Relaxed structures from a DFT study of GeCl4 adsorbed on bare W(110)

They can include metastable forms and reference structures, such as a clean host or a free molecule. Learned potentials proposed many of the starting structures, and made any amorphous part.

A slab (Cl4GeW64), relaxed in r2SCAN+rVV10 with the first 32 atoms held:
69
Lattice="10.9511 0 0 -3.6504 10.3248 0 0 0 28" pbc="T T F"
W 0.913 1.291 5
W 3.65 1.291 5
W 6.388 1.291 5
W 9.126 1.291 5
W 0 3.872 5
W 2.738 3.872 5
W 5.476 3.872 5
W 8.213 3.872 5
W -0.913 6.453 5
W 1.825 6.453 5
W 4.563 6.453 5
W 7.301 6.453 5
W -1.825 9.034 5
W 0.913 9.034 5
W 3.65 9.034 5
W 6.388 9.034 5
W 0 0 7.235
W 2.738 0 7.235
W 5.476 0 7.235
W 8.213 0 7.235
W -0.913 2.581 7.235
W 1.825 2.581 7.235
W 4.563 2.581 7.235
W 7.301 2.581 7.235
W -1.825 5.162 7.235
W 0.913 5.162 7.235
W 3.65 5.162 7.235
W 6.388 5.162 7.235
W -2.738 7.744 7.235
W 0 7.744 7.235
W 2.738 7.744 7.235
W 5.476 7.744 7.235
W 7.321 6.468 9.443
W 0.908 1.285 9.473
W 3.638 1.276 9.462
W 6.371 1.295 9.487
W 9.105 1.308 9.484
W -0.015 3.868 9.467
W 2.742 3.863 9.492
W 5.481 3.87 9.48
W 8.212 3.877 9.508
W 1.836 6.442 9.49
W -0.9 6.454 9.474
W 4.555 6.461 9.483
W -1.821 9.021 9.462
W 0.916 9.026 9.485
W 3.649 9.049 9.46
W 6.388 9.044 9.469
W 8.196 0.001 11.634
W 1.746 2.605 11.645
W 0.937 5.154 11.648
W 6.397 5.275 11.621
W 8.21 7.729 11.614
W -0.048 7.787 11.635
W 5.474 7.772 11.626
W 1.879 10.275 11.633
W 7.267 10.322 11.618
W -0.874 2.531 11.651
W 4.535 2.524 11.706
W 3.708 5.142 11.718
W -1.827 5.185 11.685
W 2.754 7.751 11.68
W -0.904 10.299 11.65
W 7.238 2.582 11.779
Ge 5.517 3.975 13.53
Cl 2.98 1.604 13.551
Cl 8.937 3.447 13.596
Cl 2.306 6.113 13.578
Cl 5.302 3.841 15.675

A slab (Cl4GeW64), relaxed in r2SCAN+rVV10 with the first 32 atoms held:
69
Lattice="10.9511 0 0 -3.6504 10.3248 0 0 0 28" pbc="T T F"
W 0.913 1.291 5
W 3.65 1.291 5
W 6.388 1.291 5
W 9.126 1.291 5
W 0 3.872 5
W 2.738 3.872 5
W 5.476 3.872 5
W 8.213 3.872 5
W -0.913 6.453 5
W 1.825 6.453 5
W 4.563 6.453 5
W 7.301 6.453 5
W -1.825 9.034 5
W 0.913 9.034 5
W 3.65 9.034 5
W 6.388 9.034 5
W 0 0 7.235
W 2.738 0 7.235
W 5.476 0 7.235
W 8.213 0 7.235
W -0.913 2.581 7.235
W 1.825 2.581 7.235
W 4.563 2.581 7.235
W 7.301 2.581 7.235
W -1.825 5.162 7.235
W 0.913 5.162 7.235
W 3.65 5.162 7.235
W 6.388 5.162 7.235
W -2.738 7.744 7.235
W 0 7.744 7.235
W 2.738 7.744 7.235
W 5.476 7.744 7.235
W -0.007 3.848 9.442
W 0.91 1.28 9.473
W 3.646 1.309 9.469
W 6.39 1.299 9.47
W 9.126 1.3 9.462
W 2.733 3.874 9.508
W 5.456 3.888 9.486
W 8.202 3.871 9.468
W 7.284 6.449 9.459
W -0.925 6.458 9.482
W 1.817 6.457 9.478
W 4.551 6.471 9.493
W -1.813 9.024 9.488
W 0.914 9.034 9.486
W 3.665 9.048 9.464
W 6.391 9.032 9.489
W 5.426 0.052 11.613
W 10.923 0.053 11.613
W -0.909 2.598 11.615
W 7.284 2.578 11.628
W 0.809 5.119 11.621
W 6.37 5.176 11.63
W 9.091 5.159 11.62
W 8.195 0.033 11.656
W 1.795 2.575 11.69
W 4.604 2.564 11.66
W 3.607 5.18 11.742
W 5.552 7.714 11.663
W 8.204 7.742 11.672
W 2.751 7.803 11.699
W -0.906 10.317 11.655
W 0.06 7.728 11.753
Ge 1.685 6.425 13.535
Cl 3.354 3.335 13.607
Cl -1.367 8.697 13.584
Cl 4.309 8.716 13.555
Cl 1.933 6.538 15.677

A slab (Cl4GeW64), relaxed in r2SCAN+rVV10 with the first 32 atoms held:
69
Lattice="10.9511 0 0 -3.6504 10.3248 0 0 0 28" pbc="T T F"
W 0.913 1.291 5
W 3.65 1.291 5
W 6.388 1.291 5
W 9.126 1.291 5
W 0 3.872 5
W 2.738 3.872 5
W 5.476 3.872 5
W 8.213 3.872 5
W -0.913 6.453 5
W 1.825 6.453 5
W 4.563 6.453 5
W 7.301 6.453 5
W -1.825 9.034 5
W 0.913 9.034 5
W 3.65 9.034 5
W 6.388 9.034 5
W 0 0 7.235
W 2.738 0 7.235
W 5.476 0 7.235
W 8.213 0 7.235
W -0.913 2.581 7.235
W 1.825 2.581 7.235
W 4.563 2.581 7.235
W 7.301 2.581 7.235
W -1.825 5.162 7.235
W 0.913 5.162 7.235
W 3.65 5.162 7.235
W 6.388 5.162 7.235
W -2.738 7.744 7.235
W 0 7.744 7.235
W 2.738 7.744 7.235
W 5.476 7.744 7.235
W 0.907 1.292 9.473
W 3.635 1.294 9.47
W 6.383 1.297 9.474
W 9.118 1.295 9.47
W 0.003 3.857 9.465
W 2.743 3.874 9.504
W 5.479 3.89 9.473
W 8.211 3.87 9.465
W -0.912 6.447 9.466
W 1.831 6.45 9.49
W 4.556 6.463 9.51
W 7.294 6.458 9.481
W -1.822 9.032 9.478
W 0.919 9.032 9.475
W 3.655 9.043 9.472
W 6.388 9.048 9.471
W 7.306 2.577 11.644
W 10.011 2.583 11.616
W -1.821 5.18 11.623
W 0.876 5.18 11.631
W -2.723 7.747 11.622
W -0.049 7.774 11.638
W -0.917 10.319 11.616
W 1.824 10.313 11.642
W 4.545 10.304 11.632
W 7.273 10.318 11.612
W 1.778 2.546 11.718
W 4.584 2.567 11.665
W 6.46 5.137 11.651
W 3.665 5.153 11.738
W 2.69 7.793 11.672
W 5.463 7.771 11.679
Cl 2.197 6.132 13.565
Cl 5.454 6.217 13.627
Ge 3.989 2.991 13.973
Cl 1.681 2.527 14.266
Cl 4.308 3.93 15.893

A slab (Cl4GeW64), relaxed in r2SCAN+rVV10 with the first 32 atoms held:
69
Lattice="10.9511 0 0 -3.6504 10.3248 0 0 0 28" pbc="T T F"
W 0.913 1.291 5
W 3.65 1.291 5
W 6.388 1.291 5
W 9.126 1.291 5
W 0 3.872 5
W 2.738 3.872 5
W 5.476 3.872 5
W 8.213 3.872 5
W -0.913 6.453 5
W 1.825 6.453 5
W 4.563 6.453 5
W 7.301 6.453 5
W -1.825 9.034 5
W 0.913 9.034 5
W 3.65 9.034 5
W 6.388 9.034 5
W 0 0 7.235
W 2.738 0 7.235
W 5.476 0 7.235
W 8.213 0 7.235
W -0.913 2.581 7.235
W 1.825 2.581 7.235
W 4.563 2.581 7.235
W 7.301 2.581 7.235
W -1.825 5.162 7.235
W 0.913 5.162 7.235
W 3.65 5.162 7.235
W 6.388 5.162 7.235
W -2.738 7.744 7.235
W 0 7.744 7.235
W 2.738 7.744 7.235
W 5.476 7.744 7.235
W 4.57 6.477 9.442
W 0.898 1.277 9.464
W 3.648 1.29 9.485
W 6.376 1.301 9.489
W 9.122 1.293 9.489
W 0.012 3.854 9.494
W 2.746 3.868 9.478
W 5.488 3.867 9.482
W 8.23 3.876 9.459
W -0.894 6.437 9.486
W 1.83 6.451 9.508
W 7.312 6.454 9.468
W -1.827 9.026 9.47
W 0.917 9.015 9.469
W 3.653 9.045 9.473
W 6.388 9.025 9.462
W -1.807 5.149 11.63
W 3.754 5.205 11.621
W 6.423 5.166 11.62
W -2.722 7.747 11.628
W 5.471 7.727 11.615
W -0.863 10.273 11.613
W 4.59 10.272 11.613
W 5.469 0.007 11.655
W 1.812 2.521 11.698
W 7.31 2.583 11.673
W 9.961 2.61 11.663
W 0.955 5.145 11.743
W 2.768 7.75 11.69
W -0.042 7.761 11.66
W -3.632 10.292 11.656
W 4.502 2.597 11.752
Ge 2.878 3.899 13.535
Cl 0.254 1.609 13.555
Cl 5.928 1.629 13.584
Cl 1.208 6.991 13.607
Cl 2.627 3.776 15.676

A slab (Cl4GeW64), relaxed in rev-vdW-DF2 with the first 32 atoms held:
69
Lattice="10.9873 0 0 -3.6624 10.3589 0 0 0 28.0924" pbc="T T F"
W 0.916 1.295 5.016
W 3.662 1.295 5.016
W 6.409 1.295 5.016
W 9.156 1.295 5.016
W 0 3.885 5.016
W 2.747 3.885 5.016
W 5.494 3.885 5.016
W 8.24 3.885 5.016
W -0.916 6.474 5.016
W 1.831 6.474 5.016
W 4.578 6.474 5.016
W 7.325 6.474 5.016
W -1.831 9.064 5.016
W 0.916 9.064 5.016
W 3.662 9.064 5.016
W 6.409 9.064 5.016
W 0 0 7.259
W 2.747 0 7.259
W 5.494 0 7.259
W 8.24 0 7.259
W -0.916 2.59 7.259
W 1.831 2.59 7.259
W 4.578 2.59 7.259
W 7.325 2.59 7.259
W -1.831 5.179 7.259
W 0.916 5.179 7.259
W 3.662 5.179 7.259
W 6.409 5.179 7.259
W -2.747 7.77 7.259
W 0 7.77 7.259
W 2.747 7.77 7.259
W 5.494 7.77 7.259
W 0.901 1.281 9.489
W 3.661 1.295 9.512
W 6.396 1.305 9.515
W 9.153 1.297 9.518
W 0.012 3.866 9.521
W 2.754 3.88 9.506
W 5.506 3.878 9.511
W 8.258 3.888 9.488
W -0.896 6.458 9.515
W 1.835 6.472 9.533
W 4.585 6.499 9.471
W 7.335 6.474 9.497
W 0.922 9.044 9.498
W -1.832 9.056 9.499
W 3.665 9.075 9.499
W 6.411 9.053 9.492
W -0.869 10.306 11.646
W 4.608 10.303 11.644
W 5.495 0.008 11.686
W 1.817 2.526 11.727
W 7.333 2.586 11.705
W 9.987 2.622 11.694
W -1.814 5.167 11.667
W 3.764 5.222 11.656
W 6.445 5.186 11.654
W -2.732 7.772 11.665
W -0.046 7.79 11.693
W 2.781 7.775 11.72
W 5.493 7.754 11.653
W -3.639 10.327 11.691
W 4.511 2.606 11.776
W 0.957 5.163 11.766
Cl 0.236 1.628 13.599
Cl 5.921 1.655 13.63
Ge 2.885 3.914 13.593
Cl 1.216 7.024 13.647
Cl 2.643 3.753 15.764

A slab (Cl4GeW64), relaxed in vdW-DF2 with the first 32 atoms held:
69
Lattice="11.2424 0 0 -3.7475 10.5994 0 0 0 28.7448" pbc="T T F"
W 0.937 1.325 5.133
W 3.747 1.325 5.133
W 6.558 1.325 5.133
W 9.369 1.325 5.133
W 0 3.975 5.133
W 2.811 3.975 5.133
W 5.622 3.975 5.133
W 8.431 3.975 5.133
W -0.937 6.625 5.133
W 1.873 6.625 5.133
W 4.684 6.625 5.133
W 7.495 6.625 5.133
W -1.874 9.274 5.133
W 0.937 9.274 5.133
W 3.747 9.274 5.133
W 6.558 9.274 5.133
W 0 0 7.428
W 2.811 0 7.428
W 5.622 0 7.428
W 8.431 0 7.428
W -0.937 2.65 7.428
W 1.873 2.65 7.428
W 4.684 2.65 7.428
W 7.495 2.65 7.428
W -1.874 5.299 7.428
W 0.937 5.299 7.428
W 3.747 5.299 7.428
W 6.558 5.299 7.428
W -2.811 7.95 7.428
W 0 7.95 7.428
W 2.811 7.95 7.428
W 5.622 7.95 7.428
W 0.92 1.31 9.72
W 3.742 1.33 9.731
W 6.54 1.34 9.747
W 9.366 1.331 9.74
W 2.824 3.968 9.725
W 5.626 3.972 9.738
W 8.446 3.974 9.711
W -0.93 6.615 9.728
W 7.504 6.622 9.723
W 4.685 6.652 9.694
W -1.866 9.257 9.729
W 0.946 9.255 9.733
W 3.753 9.282 9.724
W 6.568 9.262 9.714
W 0.01 3.96 9.751
W 1.875 6.634 9.754
W 5.629 0.037 11.938
W -1.858 5.287 11.943
W 6.589 5.322 11.917
W 3.818 5.367 11.941
W -2.778 7.954 11.945
W 5.624 7.956 11.923
W -0.895 10.552 11.91
W 4.72 10.552 11.906
W 1.877 2.578 12.014
W 4.587 2.68 12.046
W 7.519 2.654 11.988
W 10.192 2.679 11.982
W 0.914 5.252 11.958
W -0.016 7.949 12.022
W 2.868 7.95 12.004
W -3.715 10.551 11.968
Ge 2.858 4.116 13.934
Cl 0.177 1.652 13.976
Cl 6.009 1.781 14.016
Cl 1.445 7.99 14.154
Cl 2.665 3.773 16.149
